Relaxed surfaces of InPd8B (P3m1)

Miller indices refer to the conventional cell with roughly a = 5.7 Å, c = 20.9 Å. A slab's termination, or an adsorbate's site, needn't be the most stable one. Unless it was free, the lattice is the bulk crystal's, which may come from another functional.

A (0001) slab with C added as an adsorbate (B12CIn12Pd96), relaxed in RPBE with the first 66 atoms held:
121
Lattice="0 10.0478 0 -8.7017 5.0239 0 0 0 33.2756" pbc="T T F"
In -2.901 1.675 5.884
In -5.801 6.699 5.884
In 0 6.699 5.884
Pd 0 1.637 5.973
Pd -7.284 4.206 5.973
Pd -4.318 4.206 5.973
Pd -1.483 4.206 5.973
Pd -2.901 6.661 5.973
Pd -7.219 9.23 5.973
Pd -4.384 9.23 5.973
Pd -1.417 9.23 5.973
Pd -5.801 11.685 5.973
B -5.801 3.349 7.164
B 0 3.349 7.164
B -2.901 8.373 7.164
In 0 0 8.426
Pd -4.329 2.499 8.382
Pd -1.472 2.499 8.382
Pd -5.801 5.049 8.382
In -2.901 5.024 8.426
Pd 0 5.049 8.382
Pd -7.229 7.523 8.382
Pd -4.373 7.523 8.382
Pd -1.428 7.523 8.382
In -5.801 10.048 8.426
Pd -2.901 10.073 8.382
Pd -7.274 12.547 8.382
Pd -1.467 0.847 10.694
Pd -5.801 3.349 10.709
Pd -2.901 3.33 10.694
Pd 0 3.349 10.709
Pd -7.235 5.871 10.694
Pd -4.368 5.871 10.694
Pd -1.434 5.871 10.694
Pd -5.801 8.354 10.694
Pd -2.901 8.373 10.709
Pd 0 8.354 10.694
Pd -7.268 10.895 10.694
Pd -4.334 10.895 10.694
Pd 0 1.635 12.983
Pd -2.901 1.675 13.009
Pd -7.285 4.206 12.983
Pd -4.317 4.206 12.983
Pd -1.484 4.206 12.983
Pd -5.801 6.699 13.009
Pd -2.901 6.659 12.983
Pd 0 6.699 13.009
Pd -7.218 9.23 12.983
Pd -4.385 9.23 12.983
Pd -1.416 9.23 12.983
Pd -5.801 11.683 12.983
B -5.801 3.349 14.15
B 0 3.349 14.15
B -2.901 8.373 14.15
Pd 0 0 15.338
Pd -2.901 5.024 15.338
Pd -5.801 10.048 15.338
Pd -4.324 2.496 15.357
Pd -1.477 2.496 15.357
Pd -5.801 5.055 15.357
Pd 0 5.055 15.357
Pd -7.224 7.52 15.357
Pd -4.378 7.52 15.357
Pd -1.423 7.52 15.357
Pd -2.901 10.079 15.357
Pd -7.279 12.544 15.357
Pd -5.802 3.349 17.658
Pd -2.898 3.32 17.658
Pd 0 3.35 17.658
Pd -7.225 5.873 17.658
Pd -4.375 5.878 17.658
Pd -1.419 5.879 17.662
Pd -5.804 8.344 17.658
Pd 0 8.337 17.662
Pd -2.9 8.373 17.658
Pd -7.282 10.903 17.662
Pd -4.327 10.902 17.658
Pd -1.477 10.897 17.658
B -2.897 5.026 18.828
B 0 10.043 18.828
B -5.805 10.05 18.828
Pd -2.901 1.675 19.991
Pd 0 1.715 20.033
Pd -4.386 4.166 20.033
Pd -5.801 6.699 19.991
Pd 0 6.699 20.043
Pd -4.316 9.19 20.033
Pd -1.414 4.178 20.054
Pd -2.89 6.734 20.054
Pd -7.287 9.202 20.054
Pd -1.476 9.184 20.054
Pd -5.811 11.758 20.054
Pd -7.226 14.208 20.054
In 0 0 22.348
In -2.901 5.024 22.348
In -5.801 10.048 22.348
Pd -4.351 2.527 22.362
Pd -1.437 2.505 22.362
Pd -5.789 5.016 22.362
Pd 0 4.988 22.439
Pd -7.264 7.529 22.362
Pd -4.35 7.551 22.362
Pd -1.481 7.554 22.439
Pd -2.913 10.04 22.362
Pd -7.22 12.578 22.439
B -2.901 1.675 23.63
B -5.801 6.699 23.63
B 0 6.699 23.551
Pd -2.838 3.417 24.786
Pd -7.279 5.774 24.786
Pd -4.261 5.881 24.786
Pd -5.863 8.441 24.786
Pd -1.423 10.797 24.786
Pd -4.44 10.905 24.786
In 0 3.224 24.873
In -5.692 3.412 24.873
In -3.009 8.436 24.873
Pd -1.407 5.886 25.036
Pd 0 8.324 25.036
Pd -7.294 10.91 25.036
C 0 6.699 26.133
